Relaxed crystal structures

CrB2 (P6/mmm), relaxed in PBE:
{"group": "P6/mmm", "cell": {"a": 2.956, "c": 3.047}, "sites": [["Cr", "1a", 0, 0, 0], ["B", "2d", "1/3", "2/3", 0.5]]}

ZrBe2 (P6/mmm), relaxed in PBE:
{"group": "P6/mmm", "cell": {"a": 3.809, "c": 3.248}, "sites": [["Zr", "1a", 0, 0, 0], ["Be", "2d", "1/3", "2/3", 0.5]]}

ScBe2 (P6/mmm), relaxed in PBE:
{"group": "P6/mmm", "cell": {"a": 3.899, "c": 3.136}, "sites": [["Sc", "1a", 0, 0, 0], ["Be", "2d", "1/3", "2/3", 0.5]]}

Li2Ca (P6/mmm), relaxed in PBE:
{"group": "P6/mmm", "cell": {"a": 5.143, "c": 3.78}, "sites": [["Ca", "1a", 0, 0, 0], ["Li", "2d", "1/3", "2/3", 0.5]]}

Li (P6/mmm), relaxed in PBE:
{"group": "P6/mmm", "cell": {"a": 4.921, "c": 2.899}, "sites": [["Li", "1a", 0, 0, 0], ["Li", "2d", "1/3", "2/3", 0.5]]}

Li2Mg (P6/mmm), relaxed in PBE:
{"group": "P6/mmm", "cell": {"a": 4.858, "c": 2.995}, "sites": [["Mg", "1a", 0, 0, 0], ["Li", "2d", "1/3", "2/3", 0.5]]}

Li2Sc (P6/mmm), relaxed in PBE:
{"group": "P6/mmm", "cell": {"a": 4.941, "c": 3.023}, "sites": [["Sc", "1a", 0, 0, 0], ["Li", "2d", "1/3", "2/3", 0.5]]}

NaLi2 (P6/mmm), relaxed in PBE:
{"group": "P6/mmm", "cell": {"a": 5.318, "c": 3.156}, "sites": [["Na", "1a", 0, 0, 0], ["Li", "2d", "1/3", "2/3", 0.5]]}

TiBe2 (P6/mmm), relaxed in PBE:
{"group": "P6/mmm", "cell": {"a": 3.706, "c": 2.876}, "sites": [["Ti", "1a", 0, 0, 0], ["Be", "2d", "1/3", "2/3", 0.5]]}
